Relaxed structures: amorphous B0.9Ba0.1O1.45 on GaN

The learned potential PET-MAD made the insulator by melting and quenching. DFT then relaxed each cell, the stacks only partly.

A periodic stack with two interfaces, and hydrogen caps where the channel is cut (B48Ba5Ga120H18N120O86), relaxed in r2SCAN:
397
Lattice="9.5674 5.5237 0 -9.5674 5.5237 0 0 0 49.6452" pbc="T T T"
Ga -4.776 8.241 0.008
Ga 3.189 5.523 0.123
Ga 6.298 5.515 0.094
Ga 4.772 8.28 0.338
N -1.574 4.57 0.513
N 0.039 7.34 0.522
N -0.005 1.851 0.594
N -4.751 4.615 0.622
N 7.956 4.632 0.568
N -6.38 7.336 0.611
N -7.994 4.617 0.667
N 1.615 4.609 0.706
N 4.777 4.551 0.685
N 6.359 7.346 0.718
N -3.174 7.35 0.724
N 3.164 7.39 0.686
Ga -1.585 4.602 2.528
Ga 0.009 7.354 2.527
Ga 0.003 1.841 2.559
Ga 3.187 1.842 2.572
Ga -4.777 4.63 2.615
Ga 1.587 4.601 2.609
Ga 4.783 4.587 2.624
Ga -3.188 7.366 2.617
Ga 3.165 7.365 2.641
Ga -1.588 10.127 2.568
Ga 1.589 10.128 2.587
Ga -3.174 1.837 2.66
N 0 0 3.237
N -4.784 2.762 3.237
N -1.595 2.762 3.237
N 1.595 2.762 3.237
N 4.784 2.762 3.237
N -6.378 5.524 3.237
N -3.189 5.524 3.237
N 0 5.524 3.237
N 3.189 5.524 3.237
N 6.378 5.524 3.237
N -1.595 8.286 3.237
N 1.595 8.286 3.237
Ga 0 0 5.194
Ga -4.784 2.762 5.194
Ga -1.595 2.762 5.194
Ga 1.595 2.762 5.194
Ga 4.784 2.762 5.194
Ga -6.378 5.524 5.194
Ga -3.189 5.524 5.194
Ga 0 5.524 5.194
Ga 3.189 5.524 5.194
Ga 6.378 5.524 5.194
Ga -1.595 8.286 5.194
Ga 1.595 8.286 5.194
N -3.189 1.841 5.835
N 0 1.841 5.835
N 3.189 1.841 5.835
N -7.973 4.603 5.835
N -4.784 4.603 5.835
N -1.595 4.603 5.835
N 1.595 4.603 5.835
N 4.784 4.603 5.835
N 7.973 4.603 5.835
N -3.189 7.365 5.835
N 0 7.365 5.835
N 3.189 7.365 5.835
Ga -3.189 1.841 7.792
Ga 0 1.841 7.792
Ga 3.189 1.841 7.792
Ga -7.973 4.603 7.792
Ga -4.784 4.603 7.792
Ga -1.595 4.603 7.792
Ga 1.595 4.603 7.792
Ga 4.784 4.603 7.792
Ga 7.973 4.603 7.792
Ga -3.189 7.365 7.792
Ga 0 7.365 7.792
Ga 3.189 7.365 7.792
N 0 0 8.432
N -4.784 2.762 8.432
N -1.595 2.762 8.432
N 1.595 2.762 8.432
N 4.784 2.762 8.432
N -6.378 5.524 8.432
N -3.189 5.524 8.432
N 0 5.524 8.432
N 3.189 5.524 8.432
N 6.378 5.524 8.432
N -1.595 8.286 8.432
N 1.595 8.286 8.432
Ga 0 0 10.389
Ga -4.784 2.762 10.389
Ga -1.595 2.762 10.389
Ga 1.595 2.762 10.389
Ga 4.784 2.762 10.389
Ga -6.378 5.524 10.389
Ga -3.189 5.524 10.389
Ga 0 5.524 10.389
Ga 3.189 5.524 10.389
Ga 6.378 5.524 10.389
Ga -1.595 8.286 10.389
Ga 1.595 8.286 10.389
N -3.189 1.841 11.029
N 0 1.841 11.029
N 3.189 1.841 11.029
N -7.973 4.603 11.029
N -4.784 4.603 11.029
N -1.595 4.603 11.029
N 1.595 4.603 11.029
N 4.784 4.603 11.029
N 7.973 4.603 11.029
N -3.189 7.365 11.029
N 0 7.365 11.029
N 3.189 7.365 11.029
H -3.189 1.841 12.049
H 0 1.841 12.049
H 3.189 1.841 12.049
H -7.973 4.603 12.049
H -1.595 4.603 12.049
H 4.784 4.603 12.049
H -3.189 7.365 12.049
H 0 7.365 12.049
H 3.189 7.365 12.049
H -3.189 1.841 16.009
H 0 1.841 16.009
H 3.189 1.841 16.009
H -7.973 4.603 16.009
H -1.595 4.603 16.009
H 4.784 4.603 16.009
H -3.189 7.365 16.009
H 0 7.365 16.009
H 3.189 7.365 16.009
N -3.189 1.841 17.029
N 0 1.841 17.029
N 3.189 1.841 17.029
N -7.973 4.603 17.029
N -4.784 4.603 17.029
N -1.595 4.603 17.029
N 1.595 4.603 17.029
N 4.784 4.603 17.029
N 7.973 4.603 17.029
N -3.189 7.365 17.029
N 0 7.365 17.029
N 3.189 7.365 17.029
Ga 0 0 17.669
Ga -4.784 2.762 17.669
Ga -1.595 2.762 17.669
Ga 1.595 2.762 17.669
Ga 4.784 2.762 17.669
Ga -6.378 5.524 17.669
Ga -3.189 5.524 17.669
Ga 0 5.524 17.669
Ga 3.189 5.524 17.669
Ga 6.378 5.524 17.669
Ga -1.595 8.286 17.669
Ga 1.595 8.286 17.669
N 0 0 19.626
N -4.784 2.762 19.626
N -1.595 2.762 19.626
N 1.595 2.762 19.626
N 4.784 2.762 19.626
N -6.378 5.524 19.626
N -3.189 5.524 19.626
N 0 5.524 19.626
N 3.189 5.524 19.626
N 6.378 5.524 19.626
N -1.595 8.286 19.626
N 1.595 8.286 19.626
Ga -3.189 1.841 20.266
Ga 0 1.841 20.266
Ga 3.189 1.841 20.266
Ga -7.973 4.603 20.266
Ga -4.784 4.603 20.266
Ga -1.595 4.603 20.266
Ga 1.595 4.603 20.266
Ga 4.784 4.603 20.266
Ga 7.973 4.603 20.266
Ga -3.189 7.365 20.266
Ga 0 7.365 20.266
Ga 3.189 7.365 20.266
N -3.189 1.841 22.223
N 0 1.841 22.223
N 3.189 1.841 22.223
N -7.973 4.603 22.223
N -4.784 4.603 22.223
N -1.595 4.603 22.223
N 1.595 4.603 22.223
N 4.784 4.603 22.223
N 7.973 4.603 22.223
N -3.189 7.365 22.223
N 0 7.365 22.223
N 3.189 7.365 22.223
Ga 0 0 22.863
Ga -4.784 2.762 22.863
Ga -1.595 2.762 22.863
Ga 1.595 2.762 22.863
Ga 4.784 2.762 22.863
Ga -6.378 5.524 22.863
Ga -3.189 5.524 22.863
Ga 0 5.524 22.863
Ga 3.189 5.524 22.863
Ga 6.378 5.524 22.863
Ga -1.595 8.286 22.863
Ga 1.595 8.286 22.863
N 0 0 24.82
N -4.784 2.762 24.82
N -1.595 2.762 24.82
N 1.595 2.762 24.82
N 4.784 2.762 24.82
N -6.378 5.524 24.82
N -3.189 5.524 24.82
N 0 5.524 24.82
N 3.189 5.524 24.82
N 6.378 5.524 24.82
N -1.595 8.286 24.82
N 1.595 8.286 24.82
Ga -0.003 1.84 25.419
Ga -1.598 4.601 25.441
Ga 1.601 4.601 25.436
Ga -7.965 4.604 25.467
Ga -4.793 4.607 25.506
Ga 4.796 4.611 25.53
Ga 7.952 4.601 25.474
Ga -6.365 7.369 25.47
Ga -3.19 7.36 25.46
Ga -0.005 7.382 25.472
Ga 3.181 7.372 25.483
Ga 6.382 7.355 25.521
N 0.012 1.829 27.326
N 3.216 1.888 27.424
N -7.955 4.621 27.405
N -1.59 4.601 27.361
N 1.612 4.592 27.38
N 7.921 4.597 27.401
N -3.207 7.338 27.371
N -0.023 7.402 27.42
N 3.155 7.382 27.438
N -3.17 1.841 27.505
N -4.826 4.618 27.492
N 4.801 4.648 27.548
Ga 1.582 2.748 27.932
Ga -0.014 5.533 27.93
Ga -0.025 11.031 27.929
Ga -1.548 2.775 28.03
Ga -3.178 5.512 28.043
Ga 3.165 5.55 28.037
Ga -6.414 5.585 28.117
Ga -4.741 8.29 28.112
Ga -1.645 8.293 28.065
Ga 1.562 8.328 28.098
Ga 4.778 8.283 28.102
Ga 6.441 5.536 28.299
O 9.303 5.444 29.691
O 0.28 5.518 29.724
O -1.093 2.853 29.791
O -2.967 5.219 29.812
O -2.03 8.195 29.845
O 1.314 2.468 29.865
O -6.799 6.032 29.903
O -4.47 8.106 29.924
O 4.592 8.107 29.879
O 1.382 8.569 29.904
O 2.688 5.689 29.959
O 6.429 5.546 30.141
B 1.725 1.176 30.391
B 0.046 2.983 30.448
B 1.327 5.973 30.375
B -3.22 7.806 30.375
B -0.243 0.25 30.979
B -2.543 5.714 30.982
B 4.817 7.684 31.114
B 1.123 8.13 31.136
B 3.408 5.58 31.242
B 6.95 5.324 31.388
O 0.963 0.787 31.474
O 1.228 6.799 31.476
O -3.124 6.902 31.472
O 0.129 3.46 31.707
O 4.219 6.564 31.666
O -1.624 5.114 31.776
O 8.242 5.657 31.79
O 3 4.511 31.922
O -3.921 2.895 31.977
O 0.73 9.001 32.151
B -0.943 4.061 32.309
O 6.181 4.774 32.386
Ba -5.434 6.823 32.984
B -4.354 3.515 33.095
B 0.763 9.654 33.267
B 3.159 4.368 33.374
O -5.681 3.396 33.465
O -1.332 3.689 33.565
O 4.472 3.82 33.648
B 5.606 4.622 33.625
O 2.225 3.219 33.815
O -3.61 4.461 33.774
B -2.239 4.654 33.991
O 2.843 5.576 34.032
B 1.793 6.403 34.218
O 0.771 10.474 34.187
O 0.498 5.917 34.255
O 2.094 7.733 34.421
O -1.88 5.824 34.552
B 3.375 8.218 34.557
B -0.675 6.522 34.69
O 6.068 5.121 34.801
B 1.689 3.243 34.989
O -0.688 7.763 35.206
O -5.287 6.391 35.52
O 4.073 8.08 35.698
Ba -1.006 0.832 35.999
O -3.09 2.432 36.047
B -4.226 3.015 36.126
O 1.14 3.18 36.094
B 5.434 4.957 36.118
B -4.828 5.411 36.123
O 4.177 4.836 36.402
O -4.366 4.372 36.716
B -0.666 7.88 36.654
O 6.462 4.957 37.108
O -1.193 9.183 37.084
O -1.433 6.81 37.216
O 0.766 7.746 37.154
O -7.762 4.51 37.463
B 1.593 8.643 37.64
B -2.415 9.413 37.633
Ba 2.213 5.119 38.047
O -0.232 1.383 38.441
B -1.205 6.252 38.428
B -6.907 4.284 38.55
O 2.563 8.411 38.668
O -2.985 8.765 38.718
O -0.27 5.375 38.752
B 0.463 2.195 39.09
O -6.265 5.173 39.322
O -2.114 6.62 39.484
B -2.903 7.722 39.578
O 1.096 3.063 39.768
O 4.045 3.74 40.736
B -5.928 5.074 40.65
O -3.669 7.728 40.747
O -4.722 4.636 41.084
Ba -0.846 4.656 41.092
O 2.411 5.464 41.051
B 4.881 2.825 41.343
B 3.028 4.338 41.45
O -6.902 5.478 41.57
B 1.776 6.212 42.161
O 0.503 6.403 42.195
O 3.795 8.392 42.204
B -4.838 3.967 42.347
O 2.708 3.849 42.713
O -4.89 8.056 42.713
O -3.556 3.516 42.908
B -6.682 5.33 42.906
B 3.738 7.393 43.101
O 2.721 6.525 43.166
B 3.664 3.174 43.376
O -5.471 4.909 43.389
O -0.343 3.153 43.508
B -3.633 2.449 43.734
O -7.69 5.67 43.795
B -1.33 2.607 43.973
O 4.826 7.243 43.999
O -2.443 2.068 44.403
O 3.66 3.139 44.761
B -8.111 5.19 45.002
O -9.377 5.511 45.382
B 3.352 4.21 45.624
Ba -5.051 6.219 45.67
O -7.251 4.501 45.827
O 2.098 4.47 46.027
O 4.496 4.888 46.049
B 9.167 5.552 46.613
O 7.791 5.671 46.584
B 1.452 4.243 47.24
B -7.186 4.267 47.219
B 4.553 5.5 47.253
B 7.088 6.511 47.348
O 0.512 5.11 47.735
O -6.351 5.195 47.829
O -9.274 5.487 47.77
O -3.211 6.027 47.788
O 5.816 5.979 47.824
B -3.157 7.432 47.796
O -4.396 8.076 47.838
O 1.928 8.655 47.784
O -2.042 2.151 47.86
O 1.801 3.056 47.85
O -1.986 8.109 47.869
O 3.476 5.697 48.001
Ga 0.079 5.462 49.473
Ga 0.019 0.015 49.58
Ga -1.623 2.704 49.58
Ga 1.608 2.788 49.624
Ga -6.398 5.498 49.636
Ga -3.155 5.552 49.596
Ga -1.587 8.274 49.639
Ga 1.615 8.335 49.553

A periodic stack with two interfaces, and hydrogen caps where the channel is cut (B48Ba5Ga120H18N120O86), relaxed in r2SCAN:
397
Lattice="9.5674 5.5237 0 -9.5674 5.5237 0 0 0 47.6972" pbc="T T T"
Ga -1.497 2.879 0.008
Ga -0.049 5.406 0.03
Ga 9.48 5.541 0.034
Ga -3.195 5.575 0.03
Ga 3.207 5.564 0.031
Ga 1.587 8.29 0.021
Ga 4.804 2.798 0.061
Ga 6.393 5.476 0.051
Ga -1.615 8.229 0.062
N -3.116 1.85 0.506
N -4.787 4.571 0.538
N 0.05 1.883 0.588
N 1.61 4.602 0.606
N 0.005 7.289 0.602
N -6.347 7.356 0.628
N 1.532 10.154 0.622
N 4.791 4.638 0.703
N -3.219 7.374 0.728
N 3.188 7.403 0.676
N -1.611 10.071 0.699
N -1.658 4.631 0.767
Ga -3.182 1.849 2.543
Ga -4.784 4.595 2.537
Ga 0.013 1.852 2.571
Ga -7.98 4.608 2.576
Ga 1.599 4.602 2.571
Ga 4.784 4.606 2.619
Ga -6.375 7.363 2.573
Ga -3.195 7.365 2.627
Ga 0.003 7.351 2.575
Ga 3.192 7.372 2.592
Ga -1.598 10.117 2.621
Ga -1.606 4.61 2.656
N 0 0 3.237
N -4.784 2.762 3.237
N -1.595 2.762 3.237
N 1.595 2.762 3.237
N 4.784 2.762 3.237
N -6.378 5.524 3.237
N -3.189 5.524 3.237
N 0 5.524 3.237
N 3.189 5.524 3.237
N 6.378 5.524 3.237
N -1.595 8.286 3.237
N 1.595 8.286 3.237
Ga 0 0 5.194
Ga -4.784 2.762 5.194
Ga -1.595 2.762 5.194
Ga 1.595 2.762 5.194
Ga 4.784 2.762 5.194
Ga -6.378 5.524 5.194
Ga -3.189 5.524 5.194
Ga 0 5.524 5.194
Ga 3.189 5.524 5.194
Ga 6.378 5.524 5.194
Ga -1.595 8.286 5.194
Ga 1.595 8.286 5.194
N -3.189 1.841 5.835
N 0 1.841 5.835
N 3.189 1.841 5.835
N -7.973 4.603 5.835
N -4.784 4.603 5.835
N -1.595 4.603 5.835
N 1.595 4.603 5.835
N 4.784 4.603 5.835
N 7.973 4.603 5.835
N -3.189 7.365 5.835
N 0 7.365 5.835
N 3.189 7.365 5.835
Ga -3.189 1.841 7.792
Ga 0 1.841 7.792
Ga 3.189 1.841 7.792
Ga -7.973 4.603 7.792
Ga -4.784 4.603 7.792
Ga -1.595 4.603 7.792
Ga 1.595 4.603 7.792
Ga 4.784 4.603 7.792
Ga 7.973 4.603 7.792
Ga -3.189 7.365 7.792
Ga 0 7.365 7.792
Ga 3.189 7.365 7.792
N 0 0 8.432
N -4.784 2.762 8.432
N -1.595 2.762 8.432
N 1.595 2.762 8.432
N 4.784 2.762 8.432
N -6.378 5.524 8.432
N -3.189 5.524 8.432
N 0 5.524 8.432
N 3.189 5.524 8.432
N 6.378 5.524 8.432
N -1.595 8.286 8.432
N 1.595 8.286 8.432
Ga 0 0 10.389
Ga -4.784 2.762 10.389
Ga -1.595 2.762 10.389
Ga 1.595 2.762 10.389
Ga 4.784 2.762 10.389
Ga -6.378 5.524 10.389
Ga -3.189 5.524 10.389
Ga 0 5.524 10.389
Ga 3.189 5.524 10.389
Ga 6.378 5.524 10.389
Ga -1.595 8.286 10.389
Ga 1.595 8.286 10.389
N -3.189 1.841 11.029
N 0 1.841 11.029
N 3.189 1.841 11.029
N -7.973 4.603 11.029
N -4.784 4.603 11.029
N -1.595 4.603 11.029
N 1.595 4.603 11.029
N 4.784 4.603 11.029
N 7.973 4.603 11.029
N -3.189 7.365 11.029
N 0 7.365 11.029
N 3.189 7.365 11.029
H -3.189 1.841 12.049
H 0 1.841 12.049
H 3.189 1.841 12.049
H -7.973 4.603 12.049
H -1.595 4.603 12.049
H 4.784 4.603 12.049
H -3.189 7.365 12.049
H 0 7.365 12.049
H 3.189 7.365 12.049
H -3.189 1.841 16.009
H 0 1.841 16.009
H 3.189 1.841 16.009
H -7.973 4.603 16.009
H -1.595 4.603 16.009
H 4.784 4.603 16.009
H -3.189 7.365 16.009
H 0 7.365 16.009
H 3.189 7.365 16.009
N -3.189 1.841 17.029
N 0 1.841 17.029
N 3.189 1.841 17.029
N -7.973 4.603 17.029
N -4.784 4.603 17.029
N -1.595 4.603 17.029
N 1.595 4.603 17.029
N 4.784 4.603 17.029
N 7.973 4.603 17.029
N -3.189 7.365 17.029
N 0 7.365 17.029
N 3.189 7.365 17.029
Ga 0 0 17.669
Ga -4.784 2.762 17.669
Ga -1.595 2.762 17.669
Ga 1.595 2.762 17.669
Ga 4.784 2.762 17.669
Ga -6.378 5.524 17.669
Ga -3.189 5.524 17.669
Ga 0 5.524 17.669
Ga 3.189 5.524 17.669
Ga 6.378 5.524 17.669
Ga -1.595 8.286 17.669
Ga 1.595 8.286 17.669
N 0 0 19.626
N -4.784 2.762 19.626
N -1.595 2.762 19.626
N 1.595 2.762 19.626
N 4.784 2.762 19.626
N -6.378 5.524 19.626
N -3.189 5.524 19.626
N 0 5.524 19.626
N 3.189 5.524 19.626
N 6.378 5.524 19.626
N -1.595 8.286 19.626
N 1.595 8.286 19.626
Ga -3.189 1.841 20.266
Ga 0 1.841 20.266
Ga 3.189 1.841 20.266
Ga -7.973 4.603 20.266
Ga -4.784 4.603 20.266
Ga -1.595 4.603 20.266
Ga 1.595 4.603 20.266
Ga 4.784 4.603 20.266
Ga 7.973 4.603 20.266
Ga -3.189 7.365 20.266
Ga 0 7.365 20.266
Ga 3.189 7.365 20.266
N -3.189 1.841 22.223
N 0 1.841 22.223
N 3.189 1.841 22.223
N -7.973 4.603 22.223
N -4.784 4.603 22.223
N -1.595 4.603 22.223
N 1.595 4.603 22.223
N 4.784 4.603 22.223
N 7.973 4.603 22.223
N -3.189 7.365 22.223
N 0 7.365 22.223
N 3.189 7.365 22.223
Ga 0 0 22.863
Ga -4.784 2.762 22.863
Ga -1.595 2.762 22.863
Ga 1.595 2.762 22.863
Ga 4.784 2.762 22.863
Ga -6.378 5.524 22.863
Ga -3.189 5.524 22.863
Ga 0 5.524 22.863
Ga 3.189 5.524 22.863
Ga 6.378 5.524 22.863
Ga -1.595 8.286 22.863
Ga 1.595 8.286 22.863
N 0 0 24.82
N -4.784 2.762 24.82
N -1.595 2.762 24.82
N 1.595 2.762 24.82
N 4.784 2.762 24.82
N -6.378 5.524 24.82
N -3.189 5.524 24.82
N 0 5.524 24.82
N 3.189 5.524 24.82
N 6.378 5.524 24.82
N -1.595 8.286 24.82
N 1.595 8.286 24.82
Ga -1.58 4.615 25.416
Ga 1.585 4.613 25.449
Ga 3.179 7.369 25.447
Ga -0.005 1.855 25.494
Ga -7.976 4.608 25.452
Ga -4.785 4.591 25.476
Ga 4.782 4.597 25.461
Ga -6.377 7.362 25.493
Ga -3.191 7.353 25.484
Ga 0.011 7.375 25.46
Ga 6.374 7.363 25.46
Ga -1.587 10.118 25.465
N -1.522 4.653 27.328
N -4.782 4.524 27.446
N 1.572 4.645 27.386
N 4.769 4.579 27.424
N -7.992 4.662 27.372
N 6.377 7.337 27.419
N 0.044 7.425 27.381
N 3.148 7.358 27.379
N -1.581 10.092 27.41
N -0.035 1.915 27.509
N -3.201 7.282 27.461
N -6.381 7.356 27.471
Ga -0.011 0.021 28.044
Ga -1.679 2.859 28.012
Ga -3.157 5.385 28.02
Ga 3.169 5.523 27.955
Ga 6.39 5.481 28.012
Ga 1.61 2.823 28.074
Ga -6.381 5.493 28.062
Ga 0.013 5.609 28.052
Ga -1.586 8.241 28.052
Ga 4.754 8.179 28.096
Ga -4.765 8.254 28.101
Ga 1.604 8.363 28.055
O -2.73 3.844 29.431
O 1.886 3.314 29.822
O -6.29 5.112 29.839
O 6.537 5.34 29.788
O 4.476 7.427 29.799
O -1.53 7.885 29.832
O 0.092 0.158 29.861
O -0.093 5.911 29.867
O -4.688 8.255 29.918
O 1.845 8.648 29.864
O 3.117 5.414 29.967
B -6.968 4.119 30.436
B -0.65 7.032 30.423
B 3.857 6.52 30.534
B 2.541 4.185 30.556
B -2.979 4.127 30.745
B -0.747 0.456 30.823
O -3.462 5.412 30.936
B 6.609 5.032 31.091
B -4.166 8.391 31.127
O -1.108 1.707 31.246
O 8.061 4.915 31.52
O 5.82 4.059 31.719
O -0.342 7.366 31.734
O -2.81 3.29 31.797
O 2.771 3.997 31.902
O -6.879 4.057 31.857
O 6.293 6.462 31.914
O 3.912 6.552 31.924
B -2.258 2.022 31.959
B -3.938 6.022 32.065
O -4.168 7.364 32.078
B 1.506 9.174 32.412
O 0.481 10.039 32.488
O 1.634 1.84 32.606
B 5.078 6.713 32.562
B 2.488 2.925 32.68
B 0.523 7.037 32.719
B -0.879 9.816 32.672
O 1.492 7.954 33.066
O -4.142 5.342 33.249
O 0.485 5.857 33.387
B -0.675 5.162 33.594
O -1.982 1.934 33.694
O -0.546 3.804 33.661
O -1.851 5.803 33.726
O -1.474 9.378 33.733
B 2.281 1.457 33.827
O 3.151 2.641 33.893
O 5.21 7.056 33.876
B -3.113 5.414 34.253
B -1.08 2.797 34.354
B 6.513 6.727 34.413
Ba 5.691 3.362 34.626
Ba -5.939 3.77 34.634
O -7.404 5.97 34.635
O -3.114 4.204 35.176
O 6.719 5.823 35.288
O -3.479 6.326 35.437
O -0.662 2.457 35.612
O 1.279 3.792 35.853
Ba -0.3 10.658 35.88
B 2.515 4.087 36.083
O 1.572 8.577 36.089
O 3.701 4.372 36.233
B -3.265 5.175 36.17
B 0.248 3.07 36.477
B 0.874 7.648 36.601
O 0.117 6.791 37.103
O -3.284 5.078 37.499
O 0.235 2.93 37.786
O -1.124 0.977 38.016
O -1.08 9.665 38.219
O -2.067 3.184 38.289
B -0.911 2.317 38.535
B -2.661 4.342 38.522
B 8.355 5.342 38.788
Ba -0.824 7.34 39.56
O -2.7 5.064 39.714
O -0.537 2.26 39.96
O -5.064 4.994 40.042
B -3.906 5.65 40.134
O 1.401 5.758 40.068
O 2.33 7.98 40.127
O 8.194 5.534 40.166
B 2.223 6.654 40.598
B -0.97 1.194 40.715
O -3.814 6.937 40.667
O -7.368 4.789 40.816
O -6.209 6.943 40.942
B 1.84 9.025 40.887
B -6.1 5.427 41.028
B -4.99 7.51 41.175
Ba 1.509 3.536 41.43
O 0.646 8.651 41.577
O 2.947 6.299 41.76
O 4.683 3.179 41.856
O -0.926 1.338 42.074
O -0.485 6.695 42.303
O -5.51 5.213 42.355
O 3.7 8.439 42.423
B 0.348 7.786 42.591
B 3.55 7.114 42.717
B -5.112 4.007 42.79
B 7.722 6.532 43.044
O -2.964 1.807 43.146
B 4.416 3.476 43.188
B -1.136 6.169 43.437
O -3.959 3.932 43.532
O 3.156 3.245 43.678
B -3.065 2.974 43.846
O 0.811 7.834 43.849
O 5.425 4.069 43.885
O -0.73 4.958 43.95
O 7.933 5.49 43.874
O 3.852 6.559 43.891
O -2.111 6.918 43.97
O 2.02 1.283 44.18
O 1.555 10.038 44.255
B 2.471 2.489 44.674
B 1.368 8.769 44.723
O -2.107 3.195 44.83
B -7.355 5.592 44.81
B -1.177 4.182 45.029
B 5.606 4.017 45.234
B 7.808 5.411 45.23
B 4.024 6.746 45.257
B -2.241 6.947 45.368
O 2.136 3.005 45.848
O 6.536 5.007 45.802
O 4.699 7.823 45.765
O -6.518 5.504 45.861
O 1.676 8.289 45.927
O 5.079 3.052 45.97
O 3.577 5.684 45.971
O -2.762 5.842 45.961
O 8.812 5.78 46.02
O -1.681 8.036 45.95
O -0.526 4.131 46.237
Ga 1.675 2.774 47.598
Ga 4.765 8.237 47.561
Ga -6.406 5.512 47.655
